Relaxed structures: P63/mmc Ru(0001) on P6/mmm BaAg5(0001)

13 cells of Ru(0001) on 3 of BaAg5(0001), with [2-750] along [1-100]; the film is strained by +3.7% and +3.7% in the plane and −1.7% along its normal. The learned potential PET-MAD placed the film on the substrate, for up to three pairs of terminations. DFT then relaxed up to 6 Å on each side of the interface, with the rest of the substrate held and the rest of the film rigid, and the same atoms of each slab alone.

The interface (Ag45Ba9Ru78), relaxed in r2SCAN+rVV10:
132
Lattice="0 10.0891 0 -8.7374 -5.0446 0 0 0 38.4" pbc="T T F"
Ag -7.286 -2.521 7.141
Ag -4.372 -2.519 7.142
Ag -2.917 0.004 7.143
Ag -7.285 2.525 7.142
Ag -4.374 2.524 7.141
Ag -1.46 2.525 7.142
Ag -5.829 5.048 7.143
Ag -0.004 5.048 7.143
Ag -1.461 7.569 7.141
Ba -8.736 -5.043 9.238
Ba -5.824 0.001 9.238
Ba -2.912 5.046 9.238
Ag -5.824 -3.359 9.388
Ag -8.733 -1.677 9.388
Ag -2.908 -1.677 9.388
Ag -2.912 1.686 9.388
Ag -5.821 3.367 9.388
Ag 0.001 6.73 9.388
Ag -7.281 -2.522 11.638
Ag -4.369 -2.522 11.638
Ag -2.912 0 11.638
Ag -7.281 2.522 11.638
Ag -4.369 2.522 11.638
Ag -1.456 2.522 11.638
Ag -5.825 5.045 11.638
Ag 0 5.045 11.638
Ag -1.456 7.567 11.638
Ag -5.842 -3.371 13.906
Ag -8.714 -1.698 13.896
Ba -5.824 -0.004 13.874
Ba -0.002 0.01 13.878
Ag -2.918 1.69 13.904
Ag -5.838 3.355 13.922
Ba -2.91 5.042 13.857
Ag -0.02 6.76 13.925
Ag -2.878 8.407 13.918
Ag -4.391 -2.498 16.133
Ag -0.013 5.024 16.134
Ag -7.282 -2.536 16.186
Ag -2.901 0.043 16.192
Ag -7.301 2.528 16.226
Ag -4.347 2.549 16.153
Ag -1.427 2.53 16.177
Ag -5.843 5.044 16.216
Ag -1.477 7.58 16.238
Ba -5.867 0.08 18.132
Ba -2.964 5.126 18.136
Ba -8.716 4.942 18.222
Ag -5.808 -3.242 18.529
Ag -8.676 -1.71 18.526
Ag -3.169 -1.556 18.494
Ag -2.833 1.88 18.512
Ag -5.66 3.291 18.543
Ag -0.1 6.467 18.532
Ru -7.146 -3.067 20.91
Ru -5.031 -1.249 20.905
Ru -7.84 -0.377 20.899
Ru -3.071 0.733 20.933
Ru -5.785 1.649 20.929
Ru -1.113 2.685 20.909
Ru -3.786 3.423 20.886
Ru -6.42 4.287 20.941
Ru -1.655 5.471 20.93
Ru -4.461 6.228 20.927
Ru -0.437 0.007 20.999
Ru -8.43 2.36 20.979
Ru -2.355 8.123 20.968
Ru -5.572 -2.719 22.93
Ru -8.253 -1.931 22.924
Ru -3.532 -0.793 22.945
Ru -6.216 -0.007 22.894
Ru -4.201 1.94 22.927
Ru -2.204 3.88 22.916
Ru -4.869 4.651 22.93
Ru -7.56 5.457 22.946
Ru -0.163 5.825 22.949
Ru -2.857 6.585 22.942
Ru -1.535 1.175 22.963
Ru -6.878 2.736 22.959
Ru -0.84 8.535 22.984
Ru -7.116 -3.081 25.019
Ru -5.108 -1.15 25.012
Ru -7.771 -0.374 25.014
Ru -0.386 0.022 25.029
Ru -3.091 0.786 25.02
Ru -5.761 1.55 25.016
Ru -8.447 2.338 25.027
Ru -1.068 2.741 25.018
Ru -3.749 3.505 25.017
Ru -6.441 4.289 25.027
Ru -1.74 5.435 25.019
Ru -4.424 6.222 25.016
Ru -2.414 8.153 25.032
Ru -5.553 -2.711 27.121
Ru -8.242 -1.935 27.121
Ru -3.537 -0.77 27.121
Ru -6.225 0.006 27.121
Ru -1.521 1.17 27.121
Ru -4.209 1.946 27.121
Ru -6.897 2.722 27.121
Ru -2.193 3.886 27.121
Ru -4.881 4.662 27.121
Ru -7.57 5.438 27.121
Ru -0.176 5.826 27.121
Ru -2.865 6.602 27.121
Ru -0.848 8.543 27.121
Ru -7.12 -3.099 29.234
Ru -5.104 -1.159 29.234
Ru -7.792 -0.383 29.234
Ru -0.399 0.005 29.234
Ru -3.087 0.781 29.234
Ru -5.776 1.558 29.234
Ru -8.464 2.334 29.234
Ru -1.071 2.722 29.234
Ru -3.759 3.498 29.234
Ru -6.448 4.274 29.234
Ru -1.743 5.438 29.234
Ru -4.431 6.214 29.234
Ru -2.415 8.154 29.234
Ru -5.553 -2.711 31.243
Ru -8.241 -1.935 31.243
Ru -3.537 -0.771 31.243
Ru -6.225 0.005 31.243
Ru -1.52 1.169 31.243
Ru -4.209 1.945 31.243
Ru -6.897 2.722 31.243
Ru -2.192 3.886 31.243
Ru -4.881 4.662 31.243
Ru -7.569 5.438 31.243
Ru -0.176 5.826 31.243
Ru -2.865 6.602 31.243
Ru -0.848 8.542 31.243

The strained slab of P63/mmc Ru(0001) alone (Ru78), relaxed in r2SCAN+rVV10:
78
Lattice="0 10.0891 0 -8.7374 -5.0446 0 0 0 24" pbc="T T F"
Ru -7.105 -3.102 6.866
Ru -5.089 -1.161 6.866
Ru -7.777 -0.385 6.866
Ru -0.384 0.003 6.866
Ru -3.072 0.779 6.866
Ru -5.761 1.555 6.866
Ru -8.449 2.331 6.866
Ru -1.056 2.719 6.866
Ru -3.744 3.495 6.866
Ru -6.433 4.271 6.866
Ru -1.728 5.435 6.866
Ru -4.417 6.211 6.866
Ru -2.4 8.152 6.866
Ru -5.54 -2.711 8.853
Ru -8.229 -1.935 8.853
Ru -3.524 -0.771 8.853
Ru -6.212 0.005 8.853
Ru -1.508 1.169 8.853
Ru -4.196 1.945 8.853
Ru -6.885 2.721 8.853
Ru -2.18 3.886 8.853
Ru -4.868 4.662 8.853
Ru -7.557 5.438 8.853
Ru -0.163 5.826 8.853
Ru -2.852 6.602 8.853
Ru -0.835 8.542 8.853
Ru -7.099 -3.087 10.943
Ru -5.083 -1.147 10.943
Ru -7.771 -0.371 10.943
Ru -0.378 0.017 10.943
Ru -3.067 0.793 10.943
Ru -5.755 1.569 10.943
Ru -8.443 2.345 10.943
Ru -1.05 2.733 10.943
Ru -3.739 3.509 10.943
Ru -6.427 4.285 10.943
Ru -1.722 5.45 10.943
Ru -4.411 6.226 10.943
Ru -2.394 8.166 10.943
Ru -5.54 -2.709 13.037
Ru -8.228 -1.932 13.037
Ru -3.524 -0.768 13.037
Ru -6.212 0.008 13.037
Ru -1.507 1.172 13.037
Ru -4.196 1.948 13.037
Ru -6.884 2.724 13.037
Ru -2.179 3.888 13.037
Ru -4.868 4.664 13.037
Ru -7.556 5.44 13.037
Ru -0.163 5.828 13.037
Ru -2.851 6.605 13.037
Ru -0.835 8.545 13.037
Ru -7.107 -3.097 15.15
Ru -5.09 -1.157 15.15
Ru -7.779 -0.38 15.15
Ru -0.386 0.008 15.15
Ru -3.074 0.784 15.15
Ru -5.762 1.56 15.15
Ru -8.451 2.336 15.15
Ru -1.058 2.724 15.15
Ru -3.746 3.5 15.15
Ru -6.434 4.276 15.15
Ru -1.73 5.44 15.15
Ru -4.418 6.216 15.15
Ru -2.402 8.156 15.15
Ru -5.54 -2.709 17.159
Ru -8.228 -1.933 17.159
Ru -3.523 -0.769 17.159
Ru -6.212 0.007 17.159
Ru -1.507 1.171 17.159
Ru -4.196 1.948 17.159
Ru -6.884 2.724 17.159
Ru -2.179 3.888 17.159
Ru -4.868 4.664 17.159
Ru -7.556 5.44 17.159
Ru -0.163 5.828 17.159
Ru -2.851 6.604 17.159
Ru -0.835 8.544 17.159

The interface (Ag45Ba9Ru78), relaxed in r2SCAN+rVV10:
132
Lattice="0 10.0891 0 -8.7374 -5.0446 0 0 0 38.4" pbc="T T F"
Ba -8.735 -5.037 7.103
Ba -5.823 0.008 7.103
Ba -2.91 5.052 7.103
Ag -5.831 -3.357 7.293
Ag -8.732 -1.671 7.287
Ag -2.907 -1.671 7.287
Ag -2.918 1.688 7.293
Ag -5.819 3.373 7.287
Ag -0.006 6.732 7.293
Ag -7.276 -2.517 9.566
Ag -4.365 -2.518 9.561
Ag -8.727 0 9.568
Ag -2.902 0 9.568
Ag -7.277 2.526 9.561
Ag -4.364 2.528 9.566
Ag -1.452 2.526 9.561
Ag -5.814 5.045 9.568
Ag -1.451 7.572 9.566
Ag -5.825 -3.363 11.837
Ag -2.912 -1.681 11.837
Ba -5.825 0 11.837
Ba 0 0 11.837
Ag -2.912 1.682 11.837
Ag -5.825 3.363 11.837
Ag 0 3.363 11.837
Ba -2.912 5.045 11.837
Ag 0 6.726 11.837
Ag -7.3 -2.5 14.139
Ag -4.372 -2.501 14.08
Ag -8.727 0 14.076
Ag -4.379 2.506 14.071
Ag -1.45 2.514 14.08
Ag -5.827 5.054 14.081
Ag -1.443 7.582 14.079
Ag -2.914 -0.024 14.155
Ag -7.253 2.535 14.152
Ag -2.923 1.797 16.308
Ag -5.741 6.714 16.308
Ag -0.072 6.656 16.308
Ag -5.576 3.508 16.378
Ag -0.216 3.495 16.383
Ag -2.907 8.152 16.388
Ba -8.735 -5.044 16.483
Ba -5.812 0.017 16.597
Ba -2.902 5.06 17.677
Ag -7.541 -2.335 18.608
Ag -2.938 -0.314 18.617
Ag -1.497 2.101 18.634
Ag -6.973 2.663 18.593
Ag -6.165 5.312 18.626
Ag -1.045 7.737 18.63
Ag -4.689 -2.427 18.689
Ag -8.494 0.236 18.691
Ag -4.262 2.237 18.684
Ru -8.678 -5.011 20.928
Ru -6.59 -3.11 20.993
Ru -4.656 -1.041 21.023
Ru -7.252 -0.403 21.012
Ru -2.64 0.89 20.998
Ru -5.392 1.557 21.027
Ru -8.091 2.319 21
Ru -0.581 2.82 21.019
Ru -3.268 3.568 20.994
Ru -5.961 4.239 21.027
Ru -1.364 5.497 21
Ru -3.959 6.188 21.002
Ru -2.021 8.208 21.032
Ru -5.078 -2.679 23.01
Ru -7.748 -1.905 23.009
Ru -3.104 -0.701 23.02
Ru -5.777 0.037 23.044
Ru -8.473 0.789 23.003
Ru -1.046 1.203 22.973
Ru -3.769 2.002 23.011
Ru -6.475 2.721 23.018
Ru -1.748 3.939 23.012
Ru -4.405 4.693 23.013
Ru -7.133 5.453 22.976
Ru -2.429 6.623 23.018
Ru -0.405 8.6 22.978
Ru -8.681 -4.99 25.086
Ru -6.653 -3.07 25.08
Ru -4.648 -1.116 25.098
Ru -7.343 -0.338 25.099
Ru -2.62 0.843 25.083
Ru -5.318 1.608 25.096
Ru -8.029 2.378 25.082
Ru -0.608 2.763 25.079
Ru -3.303 3.543 25.097
Ru -5.999 4.321 25.08
Ru -1.282 5.486 25.094
Ru -3.977 6.263 25.099
Ru -1.957 8.209 25.082
Ru -5.104 -2.672 27.189
Ru -7.792 -1.896 27.189
Ru -3.087 -0.732 27.189
Ru -5.776 0.044 27.189
Ru -8.464 0.82 27.189
Ru -1.071 1.208 27.189
Ru -3.76 1.984 27.189
Ru -6.448 2.76 27.189
Ru -1.743 3.924 27.189
Ru -4.432 4.7 27.189
Ru -7.12 5.477 27.189
Ru -2.415 6.641 27.189
Ru -0.399 8.581 27.189
Ru -8.687 -5.001 29.302
Ru -6.67 -3.061 29.302
Ru -4.654 -1.12 29.302
Ru -7.343 -0.344 29.302
Ru -2.638 0.82 29.302
Ru -5.326 1.596 29.302
Ru -8.015 2.372 29.302
Ru -0.621 2.76 29.302
Ru -3.31 3.536 29.302
Ru -5.998 4.312 29.302
Ru -1.294 5.476 29.302
Ru -3.982 6.252 29.302
Ru -1.966 8.193 29.302
Ru -5.104 -2.673 31.311
Ru -7.792 -1.897 31.311
Ru -3.087 -0.733 31.311
Ru -5.776 0.044 31.311
Ru -8.464 0.82 31.311
Ru -1.071 1.208 31.311
Ru -3.759 1.984 31.311
Ru -6.448 2.76 31.311
Ru -1.743 3.924 31.311
Ru -4.431 4.7 31.311
Ru -7.12 5.476 31.311
Ru -2.415 6.64 31.311
Ru -0.399 8.581 31.311
